Relaxed structures from a DFT study of one added water molecule (whole or as two hydroxyls) in amorphous In-Ga-Zn oxide (In:Ga:Zn = 2:3:1)

They can include metastable forms and reference structures, such as a clean host or a free molecule. Learned potentials proposed many of the starting structures, and made any amorphous part.

A periodic cell (Ga36H2In24O103Zn12), relaxed in r2SCAN:
177
Lattice="13.0351 0 0 0 13.0351 0 0 0 13.0351" pbc="T T T"
O 11.331 6.838 0.142
O 0.682 7.834 0.083
O 5.556 9.809 0.197
O 3.451 0.876 0.333
Ga 5.504 3.287 0.282
O 6.815 4.553 0.452
Ga 3.562 5.579 0.511
Ga 0.093 6.112 0.579
O 8.429 10.266 0.815
O 8.322 0.102 0.898
In 6.73 11.524 0.938
O 12.508 4.307 1.015
O 8.006 7.481 1.125
Ga 4.435 8.65 1.243
O 11.916 9.73 1.22
H 2.739 10.71 1.209
Zn 9.762 6.643 1.263
O 9.588 4.743 1.45
O 1.919 5.554 1.385
Ga 11.983 1.283 1.48
O 0.753 1.658 1.501
In 0.351 11.254 1.622
In 9.93 11.668 1.56
In 6.5 6.178 1.924
O 11.772 12.565 1.9
Ga 4.2 1.044 2.028
O 5.383 2.518 1.962
O 4.58 5.375 2.024
O 2.431 11.224 1.989
O 5.695 12.923 2.022
Zn 7.128 1.294 2.117
In 1.214 3.614 2.082
O 5.845 8.185 2.478
O 3.058 8.503 2.474
O 10.95 2.235 2.648
O 12.854 6.893 2.565
In 8.145 9.048 2.733
In 11.148 4.314 2.782
O 2.857 2.699 2.969
In 11.621 8.554 2.958
In 1.828 7.011 3.106
O 9.784 7.478 3.068
O 10.04 10.212 3.081
O 7.125 10.893 3.059
Zn 4.394 3.91 3.202
O 8.067 2.365 3.353
O 9.421 12.844 3.452
O 3.686 0.253 3.609
O 0.02 4.066 3.72
O 7.291 5.517 3.686
O 0.393 10.693 3.654
Ga 9.662 1.584 3.797
In 2.521 10.101 3.904
Zn 5.206 11.999 3.86
Ga 8.032 11.984 4.241
Ga 2.562 1.435 4.359
Zn 7.148 3.695 4.411
Zn 5.573 8.731 4.371
O 4.496 10.329 4.457
O 0.84 0.823 4.639
O 10.216 4.849 4.639
O 2.41 5.609 4.57
In 8.818 6.468 4.636
O 7.639 8.609 4.832
Ga 10.686 10.716 4.759
O 5.246 3.66 4.852
Ga 0.411 12.077 4.938
O 6.648 12.964 4.902
O 11.449 9.029 4.979
Ga 0.742 4.975 5.105
O 1.849 8.309 5.061
O 11.682 12.089 5.406
O 10.281 1.968 5.506
O 9.022 11.055 5.527
O 5.187 7.32 5.695
O 1.932 11.307 5.677
O 12.976 6.402 5.934
O 2.747 2.282 5.983
Ga 9.849 3.679 6.069
Zn 0.567 2.004 6.191
Ga 4.142 3.493 6.238
O 8.017 3.787 6.183
In 3.187 6.979 6.162
In 12.983 8.537 6.273
Ga 7.992 9.727 6.304
Zn 10.953 0.47 6.59
O 0.418 3.896 6.572
O 8.309 6.746 6.651
O 6.543 10.811 6.727
Ga 6.262 12.68 6.68
O 4.449 12.855 6.808
Ga 6.429 6.963 7.003
Ga 3.149 11.53 6.989
O 3.365 4.963 7.119
O 12.59 1.001 7.439
Ga 12.116 5.7 7.421
O 10.764 4.444 7.521
O 12.318 10.06 7.554
O 4.955 2.768 7.725
O 11.317 7.34 7.693
O 7.061 0.863 7.783
Ga 9.551 7.508 7.796
O 9.121 9.354 7.766
O 3.731 9.937 7.767
In 7.026 3.141 7.857
O 9.848 12.558 7.874
Zn 10.615 10.827 8.007
O 6.1 5.522 8.097
O 1.199 8.187 8.054
O 6.5 8.509 8.098
Ga 5.524 10.086 8.145
In 1.713 4.123 8.207
H 1.092 7.231 8.235
In 3.704 1.223 8.34
O 3.664 7.232 8.262
O 2.475 12.545 8.381
O 9.127 2.356 8.483
Ga 8.661 0.599 8.649
O 1.817 2.162 8.755
O 0.407 5.639 8.801
Ga 4.325 5.573 8.873
Ga 0.25 1.237 9.095
Ga 2.898 8.711 9.135
O 5.828 11.53 9.217
In 10.563 3.429 9.369
O 8.905 7.048 9.478
Zn 7.781 8.79 9.528
In 12.761 9.376 9.466
O 7.113 3.721 9.838
O 3.011 4.497 9.81
O 1.765 10.076 9.896
O 11.273 10.881 9.92
Ga 2.129 11.865 10.017
O 12.176 2.347 10.051
In 7.218 5.758 10.241
O 0.577 12.854 10.221
O 8.135 0.339 10.486
O 3.971 1.655 10.466
O 5.111 5.957 10.536
Ga 0.646 6.406 10.513
O 12.232 7.596 10.521
O 4.402 9.165 10.467
Ga 6.986 11.857 10.536
O 2.084 7.617 10.639
O 7.998 10.316 10.771
O 11.087 4.685 10.857
Zn 7.224 2.256 10.989
Ga 3.038 3.171 11.091
In 10.395 6.648 11.096
O 6.825 7.827 11.113
Zn 9.875 10.507 11.138
Ga 4.971 7.601 11.279
O 3.462 12.046 11.257
In 12.33 11.943 11.537
O 13.01 9.894 11.743
Ga 4.568 0.527 11.844
O 8.636 5.743 11.831
Ga 4.365 10.508 11.846
O 1.493 2.464 11.902
In 12.512 3.425 11.928
O 0.636 5.255 11.902
O 10.077 8.712 11.915
Ga 1.651 8.907 11.966
O 5.86 12.09 12.013
O 8.803 2.753 12.059
O 5.937 1.797 12.324
In 9.519 0.88 12.384
O 10.406 11.992 12.374
In 7.978 8.748 12.518
O 3.899 3.992 12.617
Ga 11.953 8.624 12.731
O 11.477 1.666 12.767
O 3.019 9.691 12.883
O 0.777 12.41 12.919
Ga 1.623 0.988 13.029
Ga 8.616 4.314 12.999
O 4.356 7.187 13.01

A periodic cell (Ga36H2In24O103Zn12), relaxed in HSE06:
177
Lattice="13.0351 0 0 0 13.0351 0 0 0 13.0351" pbc="T T T"
O 11.318 6.835 0.142
O 0.663 7.809 0.053
O 5.491 9.847 0.235
O 3.443 0.861 0.32
Ga 5.498 3.297 0.276
O 6.809 4.559 0.469
Ga 3.558 5.58 0.522
Ga 0.082 6.105 0.579
O 8.422 10.266 0.8
O 8.331 0.09 0.888
In 6.723 11.51 0.93
O 12.5 4.311 1.019
O 8.008 7.49 1.148
O 11.95 9.714 1.225
H 2.707 10.681 1.198
Zn 9.761 6.637 1.284
Ga 4.425 8.644 1.263
O 1.915 5.551 1.387
Ga 11.976 1.286 1.472
O 0.741 1.68 1.488
O 9.591 4.739 1.45
In 0.34 11.267 1.625
In 9.911 11.685 1.558
O 5.368 2.504 1.941
In 6.499 6.179 1.94
O 11.755 12.569 1.881
Ga 4.221 1.015 1.993
O 4.591 5.364 2.017
O 2.411 11.201 1.974
O 5.715 12.913 2.018
Zn 7.14 1.29 2.112
In 1.192 3.627 2.094
O 5.832 8.164 2.473
O 3.042 8.499 2.481
O 12.866 6.917 2.554
O 10.952 2.225 2.662
In 8.168 9.056 2.734
In 11.132 4.293 2.782
In 11.627 8.552 2.949
O 2.825 2.736 2.985
O 7.145 10.883 3.044
In 1.819 7.015 3.107
O 9.792 7.489 3.084
O 10.054 10.223 3.06
Zn 4.393 3.891 3.192
O 8.065 2.358 3.362
O 9.408 12.844 3.448
O 3.687 0.273 3.579
O 0 4.11 3.712
O 7.307 5.519 3.684
O 0.414 10.732 3.652
Ga 9.658 1.577 3.804
In 2.512 10.102 3.902
Zn 5.197 12.011 3.866
Ga 8.032 11.97 4.238
Ga 2.573 1.452 4.342
Zn 7.155 3.698 4.429
Zn 5.578 8.736 4.361
O 4.488 10.329 4.418
O 10.196 4.846 4.628
O 2.39 5.64 4.578
In 8.817 6.472 4.635
O 0.867 0.833 4.658
Ga 10.708 10.73 4.735
O 5.248 3.675 4.845
O 7.648 8.617 4.816
O 11.492 9.056 4.949
Ga 0.432 12.093 4.941
O 6.65 12.937 4.911
Ga 0.733 4.986 5.107
O 1.849 8.317 5.071
O 11.7 12.094 5.398
O 10.266 1.962 5.51
O 9.042 11.044 5.507
O 5.182 7.342 5.708
O 1.947 11.315 5.68
O 12.963 6.406 5.941
O 2.791 2.265 5.978
Ga 9.851 3.678 6.057
Zn 0.637 1.995 6.24
Ga 4.165 3.493 6.241
O 8.024 3.775 6.21
In 3.192 6.98 6.154
In 12.988 8.534 6.267
Ga 8.009 9.728 6.288
Zn 10.976 0.471 6.591
O 0.463 3.9 6.566
O 8.295 6.764 6.638
O 6.554 10.798 6.711
Ga 6.276 12.669 6.692
O 4.467 12.842 6.837
Ga 6.42 6.977 7.013
Ga 3.15 11.535 7
O 3.383 4.96 7.115
Ga 12.113 5.707 7.426
O 12.597 1.018 7.456
O 10.795 4.415 7.502
O 12.303 10.025 7.555
O 4.983 2.747 7.711
O 11.281 7.317 7.685
O 7.099 0.852 7.772
Ga 9.525 7.505 7.806
O 9.11 9.347 7.758
O 3.738 9.953 7.786
In 7.047 3.11 7.873
O 9.868 12.559 7.879
Zn 10.61 10.816 8.017
O 6.095 5.546 8.109
O 1.184 8.18 8.052
O 6.485 8.508 8.123
Ga 5.534 10.093 8.133
In 1.732 4.146 8.205
H 1.088 7.23 8.235
In 3.704 1.235 8.329
O 3.636 7.231 8.253
O 2.481 12.561 8.382
O 9.13 2.35 8.548
Ga 8.682 0.588 8.662
O 1.818 2.175 8.71
O 0.401 5.629 8.802
Ga 4.33 5.592 8.876
Ga 0.269 1.24 9.105
Ga 2.891 8.713 9.136
O 5.879 11.522 9.201
In 10.613 3.417 9.338
O 8.887 7.045 9.488
Zn 7.762 8.787 9.55
In 12.758 9.363 9.46
O 7.099 3.729 9.834
O 3.032 4.488 9.8
O 1.75 10.081 9.869
O 11.282 10.863 9.925
Ga 2.132 11.861 10.005
O 12.2 2.351 10.06
In 7.212 5.757 10.243
O 0.582 12.85 10.224
O 8.147 0.326 10.491
O 3.949 1.647 10.454
O 5.119 5.982 10.534
Ga 0.622 6.407 10.513
O 12.207 7.585 10.5
O 4.38 9.157 10.494
O 2.051 7.621 10.623
Ga 6.994 11.847 10.551
O 11.066 4.668 10.847
O 8.008 10.311 10.785
Zn 7.233 2.262 10.99
Ga 3.045 3.174 11.093
In 10.392 6.629 11.101
O 6.826 7.835 11.155
Zn 9.882 10.514 11.153
O 3.466 12.037 11.242
Ga 4.977 7.609 11.302
In 12.344 11.917 11.526
O 13.005 9.878 11.735
Ga 4.564 0.525 11.828
O 8.63 5.737 11.83
O 1.496 2.469 11.896
In 12.505 3.43 11.931
O 0.608 5.252 11.895
O 10.088 8.706 11.916
Ga 4.325 10.499 11.867
Ga 1.634 8.89 11.96
O 5.863 12.099 12.012
O 8.766 2.736 12.114
O 5.907 1.819 12.297
In 9.523 0.88 12.384
O 10.428 12.009 12.365
In 8.023 8.724 12.526
O 3.899 4.007 12.61
Ga 11.951 8.615 12.734
O 11.452 1.701 12.778
O 2.972 9.691 12.88
O 0.747 12.432 12.927
Ga 1.614 0.998 13.027
Ga 8.604 4.318 13.01
O 4.332 7.195 13.018

A periodic cell (Ga36H2In24O103Zn12), relaxed in r2SCAN:
177
Lattice="13.0351 0 0 0 13.0351 0 0 0 13.0351" pbc="T T T"
Ga 1.643 1.162 0.012
O 0.708 7.945 0.025
Ga 8.645 4.307 0.087
O 11.34 6.921 0.232
Ga 5.558 3.331 0.31
O 5.646 9.888 0.271
O 3.461 0.844 0.427
O 6.822 4.638 0.478
Ga 3.629 5.644 0.506
Ga 0.134 6.213 0.598
H 2.855 10.549 0.632
O 8.419 0.088 0.972
O 8.534 10.304 0.957
In 6.824 11.571 1.034
H 2.919 12.127 1.034
O 12.543 4.391 1.06
Zn 9.76 6.649 1.323
O 8.046 7.56 1.262
Ga 4.522 8.706 1.254
O 11.72 9.772 1.275
In 0.34 11.215 1.281
O 1.98 5.626 1.361
O 2.657 11.266 1.405
Ga 12.024 1.309 1.493
O 0.779 1.762 1.541
O 9.592 4.758 1.572
In 10.021 11.592 1.81
O 11.812 12.566 1.788
O 5.463 2.604 2.008
In 6.517 6.239 1.984
Ga 4.293 1.149 2.084
Zn 7.256 1.311 2.144
In 1.25 3.713 2.128
O 4.575 5.482 2.078
O 5.78 12.998 2.094
O 3.028 8.702 2.357
O 12.967 6.928 2.534
O 5.829 8.218 2.556
O 11.009 2.214 2.723
In 11.181 4.296 2.825
O 2.925 2.754 2.949
In 11.597 8.482 2.889
In 8.218 9.072 2.891
In 1.949 7.099 3.043
Zn 4.437 3.997 3.232
O 9.819 7.42 3.209
O 7.21 10.93 3.185
O 0.875 11.142 3.296
O 8.129 2.39 3.407
O 10.051 10.158 3.416
O 9.452 12.855 3.542
O 3.694 0.256 3.595
O 7.264 5.496 3.732
O 0.04 4.113 3.771
Ga 9.711 1.588 3.874
In 2.641 10.213 3.883
Zn 5.35 12.122 3.957
Ga 2.611 1.5 4.342
Zn 5.612 8.812 4.444
Ga 8.187 11.917 4.431
Zn 7.152 3.661 4.471
O 2.385 5.665 4.538
O 4.566 10.438 4.46
O 0.881 0.95 4.619
O 12.242 9.343 4.582
O 10.242 4.822 4.688
In 8.802 6.373 4.711
Ga 0.482 12.195 4.77
O 5.25 3.65 4.88
O 7.637 8.626 4.946
O 2.116 8.347 4.976
Ga 0.699 5.125 5.115
O 6.786 12.892 5.094
Ga 10.922 10.537 5.177
O 11.771 12.177 5.29
O 10.288 1.969 5.592
O 5.249 7.34 5.698
O 1.829 11.244 5.737
O 9.136 10.997 5.788
O 2.751 2.325 5.974
O 12.914 6.561 5.955
Ga 9.861 3.681 6.134
In 3.278 6.92 6.119
In 0.322 8.691 6.105
Zn 0.61 2.145 6.156
O 8.027 3.826 6.236
Ga 4.158 3.494 6.28
Ga 7.936 9.713 6.44
Zn 11.074 0.451 6.591
O 0.43 4.046 6.593
O 8.301 6.729 6.719
O 4.445 12.864 6.78
O 6.48 10.734 6.899
Ga 6.268 12.617 6.858
O 11.633 9.925 7.016
Ga 3.137 11.545 6.985
O 3.356 4.967 7.109
Ga 6.419 6.965 7.061
O 12.623 1.187 7.431
O 10.785 4.544 7.526
Ga 12.172 5.794 7.478
O 4.963 2.764 7.759
O 3.669 9.969 7.827
O 7.06 0.912 7.854
In 6.992 3.297 7.946
Ga 9.45 7.442 7.947
O 6.01 5.457 8.015
O 11.236 7.316 8.037
O 1.001 8.555 8.021
O 8.969 9.289 7.974
Zn 10.295 10.899 8.05
O 9.965 12.745 8.03
In 1.717 4.197 8.246
O 3.531 7.268 8.211
O 6.396 8.427 8.254
In 3.745 1.219 8.384
Ga 5.427 10.03 8.41
O 2.54 12.541 8.43
O 9.081 2.529 8.603
Ga 8.672 0.752 8.688
O 1.888 2.227 8.765
O 0.315 5.58 8.921
Ga 4.309 5.663 8.87
Ga 2.618 8.734 8.99
In 12.268 9.025 8.98
Ga 0.309 1.327 9.081
O 5.835 11.651 9.232
In 10.682 3.5 9.344
O 8.843 6.97 9.62
Zn 7.708 8.767 9.656
O 3.038 4.585 9.829
O 11.319 10.679 9.81
O 6.991 3.788 9.974
O 12.253 2.415 10.087
O 1.786 10.087 10.118
Ga 2.162 11.866 10.065
O 0.589 12.864 10.092
O 4.66 9.336 10.41
O 8.145 0.421 10.525
O 3.996 1.706 10.511
In 7.225 5.767 10.517
O 5.129 6.111 10.489
Ga 0.683 6.492 10.513
O 2.148 7.64 10.588
Ga 7.016 11.938 10.556
O 12.265 7.723 10.668
O 7.986 10.369 10.827
O 11.039 4.695 10.937
Zn 7.254 2.267 11.039
Ga 3.105 3.256 11.091
Zn 9.89 10.53 11.107
In 10.425 6.665 11.19
Ga 4.983 7.732 11.273
O 6.869 7.843 11.291
O 3.492 12.108 11.316
In 12.355 11.982 11.379
Ga 1.639 9.045 11.814
Ga 4.52 10.596 11.813
Ga 4.585 0.574 11.889
O 1.555 2.617 11.931
O 0.615 5.36 11.925
O 10.084 8.755 11.924
In 12.53 3.52 11.979
O 8.699 5.794 12.033
O 5.9 12.133 12.061
O 8.743 2.736 12.224
O 0.059 10.183 12.179
O 10.459 12.061 12.179
In 9.582 0.89 12.448
O 5.944 1.816 12.388
O 3.977 4.059 12.622
In 8.028 8.828 12.639
Ga 11.964 8.707 12.732
O 3.15 9.642 12.726
O 11.477 1.799 12.827
O 0.762 12.647 12.812
O 4.444 7.243 13.021

A periodic cell (Ga36H2In24O103Zn12), relaxed in HSE06:
177
Lattice="13.0351 0 0 0 13.0351 0 0 0 13.0351" pbc="T T T"
Ga 1.629 1.165 0.01
Ga 8.638 4.303 0.112
O 11.332 6.924 0.231
Ga 5.552 3.344 0.309
O 5.59 9.935 0.321
O 3.449 0.83 0.416
O 6.822 4.643 0.5
Ga 3.631 5.65 0.509
Ga 0.129 6.213 0.59
H 2.812 10.54 0.611
O 8.439 0.075 0.978
O 8.545 10.317 0.95
In 6.822 11.556 1.04
H 2.871 12.116 0.976
O 12.537 4.401 1.061
Zn 9.768 6.646 1.349
O 8.058 7.58 1.298
Ga 4.492 8.71 1.264
O 11.775 9.762 1.273
In 0.318 11.241 1.297
O 1.982 5.627 1.358
O 2.602 11.265 1.355
Ga 12.011 1.32 1.49
O 0.762 1.779 1.53
O 9.602 4.758 1.582
O 11.768 12.576 1.759
In 9.973 11.638 1.863
O 5.443 2.587 1.989
In 6.512 6.249 1.999
Ga 4.31 1.116 2.053
In 1.23 3.726 2.125
O 4.59 5.461 2.061
O 5.801 12.986 2.099
Zn 7.265 1.304 2.153
O 2.998 8.703 2.366
O 12.982 6.954 2.512
O 5.791 8.191 2.543
O 11.007 2.211 2.74
In 11.173 4.283 2.833
In 11.624 8.496 2.885
In 8.266 9.085 2.901
O 2.889 2.786 2.954
In 1.941 7.095 3.04
Zn 4.429 3.975 3.218
O 9.855 7.437 3.225
O 7.252 10.921 3.179
O 0.898 11.179 3.297
O 8.122 2.389 3.421
O 10.085 10.168 3.405
O 3.704 0.288 3.58
O 9.431 12.868 3.581
O 7.291 5.512 3.727
O 0.028 4.154 3.756
Ga 9.704 1.6 3.893
In 2.62 10.191 3.909
Zn 5.325 12.138 3.983
Ga 2.612 1.521 4.325
Zn 5.621 8.812 4.42
O 4.557 10.431 4.404
Zn 7.157 3.681 4.489
O 2.372 5.687 4.538
Ga 8.171 11.913 4.458
O 0.9 0.955 4.641
O 12.277 9.358 4.566
O 10.225 4.823 4.688
In 8.813 6.391 4.707
Ga 0.501 12.204 4.784
O 5.251 3.682 4.873
O 7.656 8.62 4.926
O 2.107 8.34 4.995
Ga 0.703 5.116 5.12
O 6.769 12.862 5.124
Ga 10.944 10.535 5.179
O 11.793 12.171 5.307
O 10.284 1.976 5.602
O 5.249 7.364 5.708
O 1.855 11.261 5.737
O 9.142 10.974 5.775
O 2.789 2.315 5.967
O 12.898 6.541 5.958
Ga 9.858 3.686 6.135
In 3.292 6.912 6.106
In 0.298 8.649 6.095
Zn 0.666 2.124 6.209
Ga 4.177 3.5 6.28
O 8.029 3.811 6.264
Ga 7.943 9.698 6.431
Zn 11.085 0.458 6.599
O 0.461 4.039 6.592
O 8.291 6.736 6.709
O 4.456 12.851 6.809
O 6.475 10.698 6.881
Ga 6.272 12.589 6.902
O 11.596 9.883 6.984
Ga 3.14 11.549 7.004
O 3.357 4.967 7.095
Ga 6.412 6.963 7.067
O 12.631 1.181 7.454
O 10.804 4.51 7.528
Ga 12.167 5.777 7.482
O 4.979 2.753 7.747
O 3.67 9.975 7.849
O 7.079 0.908 7.85
In 6.996 3.285 7.962
O 5.986 5.452 7.993
O 11.208 7.29 8.015
Ga 9.425 7.431 7.957
O 0.963 8.584 8.009
O 8.953 9.271 7.971
Zn 10.291 10.892 8.032
O 9.951 12.737 8.014
In 1.736 4.219 8.244
O 3.501 7.264 8.193
O 6.385 8.407 8.283
In 3.737 1.238 8.369
Ga 5.431 10.017 8.414
O 2.545 12.56 8.432
Ga 8.678 0.745 8.699
O 1.882 2.243 8.729
O 9.082 2.52 8.654
O 0.319 5.574 8.914
Ga 4.315 5.685 8.873
Ga 2.582 8.728 8.963
In 12.222 8.985 8.957
Ga 0.322 1.33 9.097
O 5.895 11.643 9.193
In 10.701 3.482 9.341
O 8.838 6.961 9.635
Zn 7.699 8.761 9.678
O 3.065 4.58 9.818
O 11.32 10.648 9.776
O 7.007 3.805 9.975
O 12.262 2.414 10.098
O 1.827 10.092 10.111
Ga 2.183 11.867 10.058
O 0.611 12.866 10.103
O 4.722 9.356 10.447
O 8.137 0.418 10.525
O 3.975 1.702 10.498
In 7.237 5.768 10.542
O 5.159 6.153 10.473
Ga 0.659 6.489 10.513
O 2.11 7.643 10.553
O 12.23 7.69 10.634
Ga 7.021 11.928 10.564
O 7.994 10.364 10.837
O 11.028 4.678 10.93
Zn 7.263 2.272 11.042
Ga 3.111 3.258 11.092
Zn 9.899 10.538 11.092
In 10.428 6.643 11.207
Ga 5.021 7.752 11.299
O 6.901 7.84 11.348
O 3.503 12.108 11.315
In 12.373 11.957 11.351
Ga 1.635 9.044 11.788
Ga 4.511 10.598 11.841
Ga 4.581 0.578 11.876
O 1.559 2.618 11.929
O 0.594 5.352 11.917
O 10.106 8.76 11.922
In 12.522 3.522 11.981
O 8.707 5.78 12.047
O 0.053 10.169 12.14
O 5.906 12.14 12.057
O 10.475 12.11 12.079
O 8.709 2.715 12.283
In 9.589 0.892 12.45
O 5.915 1.841 12.365
O 3.983 4.078 12.608
Ga 11.972 8.707 12.73
In 8.093 8.816 12.656
O 3.131 9.629 12.715
O 11.449 1.84 12.845
O 0.718 12.664 12.824
O 4.43 7.252 13.021
O 0.696 7.924 13.007
